Relaxed structures from a DFT study of one Mg atom on free-standing pristine monolayer 1T-HfS2

They can include metastable forms and reference structures, such as a clean host or a free molecule. Learned potentials proposed many of the starting structures, and made any amorphous part.

A slab (Hf16MgS32), relaxed in r2SCAN+rVV10:
49
Lattice="14.5334 0 0 -7.2667 12.5863 0 0 0 17" pbc="T T F"
S 8.171 8.834 6.439
S -4.477 12.111 6.42
S 6.288 12.11 6.42
S 4.586 2.64 6.546
S 11.759 2.639 6.546
S 6.367 5.728 6.538
S 9.977 5.728 6.536
S -0.922 5.764 6.544
S 2.735 5.764 6.545
S 0.906 8.93 6.544
S -0.88 12.101 6.531
S 2.692 12.101 6.532
S 0.906 2.607 6.553
S 8.172 2.627 6.597
S -2.742 8.925 6.557
S 4.555 8.925 6.557
Hf -6.36 11.017 7.548
Hf 2.791 1.623 7.926
Hf 13.555 1.623 7.926
Hf 6.346 7.781 7.932
Hf 10.001 7.78 7.931
Hf -2.643 11.047 7.927
Hf 4.457 11.047 7.928
Hf 6.381 1.584 8.046
Hf 9.965 1.585 8.046
Hf -2.724 4.722 8.019
Hf 0.906 4.729 7.97
Hf 4.537 4.723 8.02
Hf -0.9 7.865 7.971
Hf 2.713 7.866 7.972
Hf 0.907 11.011 8.011
Hf 8.174 4.692 8.05
S 0.906 0.455 9.348
S 4.508 0.505 9.414
S 11.838 0.506 9.415
S -0.902 3.641 9.434
S 2.714 3.641 9.433
S -2.743 6.839 9.426
S 0.906 6.817 9.419
S 4.556 6.839 9.427
S 8.174 6.854 9.418
S -4.602 10.004 9.35
S -0.936 9.968 9.431
S 2.748 9.968 9.432
S 6.414 10.004 9.352
S 8.173 0.511 9.482
S 6.348 3.672 9.491
S 9.999 3.673 9.491
Mg 8.173 11.011 10.58

A slab (Hf16MgS32), relaxed in r2SCAN+rVV10:
49
Lattice="14.5334 0 0 -7.2667 12.5863 0 0 0 17" pbc="T T F"
S 0.799 2.642 6.435
S 4.576 2.638 6.421
S -4.576 11.959 6.421
S 8.172 2.633 6.543
S 11.739 2.632 6.535
S -0.99 5.759 6.535
S 6.367 5.757 6.53
S -2.774 8.848 6.543
S 8.152 8.849 6.53
S 0.858 8.888 6.542
S 4.514 8.889 6.542
S 2.686 12.054 6.542
S 2.686 5.731 6.554
S 9.955 5.747 6.595
S -0.962 12.05 6.553
S 6.333 12.05 6.555
Hf 2.688 1.552 7.546
Hf 6.397 1.586 7.927
Hf 13.505 1.587 7.929
Hf 0.799 4.754 7.929
Hf 4.573 4.756 7.924
Hf -2.754 10.909 7.925
Hf 8.123 10.904 7.924
Hf 9.953 1.55 8.018
Hf 8.158 4.715 8.044
Hf 11.745 4.714 8.047
Hf -0.944 7.848 8.018
Hf 6.316 7.848 8.011
Hf 9.95 7.82 8.045
Hf 2.688 7.856 7.968
Hf 0.878 10.988 7.97
Hf 4.495 10.986 7.969
S 0.931 0.535 9.348
S 4.441 0.539 9.346
S 2.689 3.581 9.348
S 8.106 0.511 9.433
S 11.795 0.508 9.426
S -0.917 3.634 9.414
S 6.287 3.634 9.412
S 0.879 6.773 9.426
S 4.492 6.773 9.429
S 2.685 9.944 9.417
S -4.582 9.981 9.412
S -0.969 9.966 9.432
S 6.336 9.965 9.429
S 9.95 3.643 9.489
S -2.758 6.804 9.489
S 8.124 6.804 9.481
Mg 2.682 1.555 10.579

A slab (Hf16MgS32), relaxed in r2SCAN+rVV10:
49
Lattice="14.5334 0 0 -7.2667 12.5863 0 0 0 17" pbc="T T F"
S 0.989 2.61 6.523
S 11.801 2.614 6.54
S -0.872 5.747 6.544
S -2.695 8.906 6.545
S 4.603 8.859 6.534
S 8.194 8.86 6.541
S -4.483 12.085 6.522
S 2.739 12.091 6.532
S 6.398 12.05 6.504
S 4.605 2.624 6.58
S 8.192 2.624 6.573
S 2.783 5.744 6.554
S 6.398 5.73 6.572
S 10.008 5.743 6.561
S 0.951 8.905 6.552
S -0.871 12.071 6.555
Hf -0.871 1.629 7.839
Hf -6.26 10.965 7.84
Hf 4.511 10.959 7.832
Hf 2.836 1.601 7.987
Hf 9.947 1.604 7.993
Hf -2.693 4.724 7.991
Hf 0.952 4.72 7.99
Hf -4.492 7.839 7.99
Hf -0.875 7.85 7.964
Hf 2.741 7.832 7.994
Hf 6.393 7.758 7.994
Hf -2.672 10.996 7.992
Hf 0.919 10.991 7.994
Hf 6.39 1.557 8.053
Hf 4.575 4.702 8.056
Hf 8.208 4.703 8.058
S 0.944 0.509 9.435
S 11.848 0.503 9.442
S -0.874 3.613 9.41
S -2.684 6.806 9.429
S 0.934 6.805 9.435
S -0.875 9.94 9.436
S -4.544 9.969 9.411
S 2.793 9.968 9.407
S 6.389 9.958 9.444
S 4.558 0.496 9.463
S 8.223 0.494 9.453
S 2.738 3.645 9.463
S 10.045 3.645 9.464
S 6.389 3.652 9.504
S 4.57 6.822 9.454
S 8.211 6.824 9.464
Mg 6.4 12.052 10.496
